Relaxed crystal structures

GeSb6Te (Pm), relaxed in r2SCAN+rVV10:
{"group": "Pm", "cell": {"a": 15.07, "b": 4.246, "c": 4.564, "beta": 125.28}, "sites": [["Ge", "1a", 0.01, 0, 0.022], ["Te", "1b", 1.0012, 0.5, 0.4038], ["Sb", "1b", 0.2586, 0.5, 0.0489], ["Sb", "1a", 0.2431, 0, 0.4417], ["Sb", "1a", 0.5104, 0, 0.0534], ["Sb", "1b", 0.502, 0.5, 0.4649], ["Sb", "1b", 0.7525, 0.5, 0.0276], ["Sb", "1a", 0.7551, 0, 0.4588]]}

Ge3SbTe5 (P3m1), relaxed in r2SCAN+rVV10:
{"group": "P3m1", "cell": {"a": 4.126, "c": 17.464}, "sites": [["Te", "1a", 0, 0, 0.08], ["Sb", "1b", "1/3", "2/3", 0.1826], ["Te", "1c", "2/3", "1/3", 0.2962], ["Ge", "1a", 0, 0, 0.4034], ["Te", "1b", "1/3", "2/3", 0.4938], ["Ge", "1c", "2/3", "1/3", 0.6105], ["Te", "1a", 0, 0, 0.6969], ["Ge", "1b", "1/3", "2/3", 0.8222], ["Te", "1c", "2/3", "1/3", 0.9052]]}

Ba3SbTe (P3m1), relaxed in r2SCAN+rVV10:
{"group": "P3m1", "cell": {"a": 5.07, "c": 11.306}, "sites": [["Ba", "1a", 0, 0, 0.176], ["Sb", "1b", "1/3", "2/3", 0.3229], ["Ba", "1c", "2/3", "1/3", 0.4921], ["Te", "1a", 0, 0, 0.6898], ["Ba", "1b", "1/3", "2/3", 0.8425]]}

Ca3SbTe (P3m1), relaxed in r2SCAN+rVV10:
{"group": "P3m1", "cell": {"a": 4.885, "c": 8.033}, "sites": [["Ca", "1a", 0, 0, 0.176], ["Sb", "1b", "1/3", "2/3", 0.3202], ["Ca", "1c", "2/3", "1/3", 0.5184], ["Te", "1a", 0, 0, 0.7518], ["Ca", "1b", "1/3", "2/3", 0.9063]]}

Na2Sc3Te4 (P-3m1), relaxed in r2SCAN+rVV10:
{"group": "P-3m1", "cell": {"a": 4.179, "c": 17.438}, "sites": [["Sc", "1a", 0, 0, 0], ["Sc", "2c", 0, 0, 0.1958], ["Te", "2d", "1/3", "2/3", 0.0967], ["Te", "2d", "2/3", "1/3", 0.2893], ["Na", "2d", "1/3", "2/3", 0.4059]]}

K2Sc9Te10 (P-3m1), relaxed in r2SCAN+rVV10:
{"group": "P-3m1", "cell": {"a": 4.187, "c": 39.302}, "sites": [["Sc", "1a", 0, 0, 0], ["Sc", "2c", 0, 0, 0.0861], ["Sc", "2c", 0, 0, 0.172], ["Sc", "2c", 0, 0, 0.2585], ["Sc", "2c", 0, 0, 0.3449], ["Te", "2d", "1/3", "2/3", 0.043], ["Te", "2d", "2/3", "1/3", 0.129], ["Te", "2d", "1/3", "2/3", 0.2149], ["Te", "2d", "2/3", "1/3", 0.3008], ["Te", "2d", "1/3", "2/3", 0.3859], ["K", "2d", "2/3", "1/3", 0.4474]]}
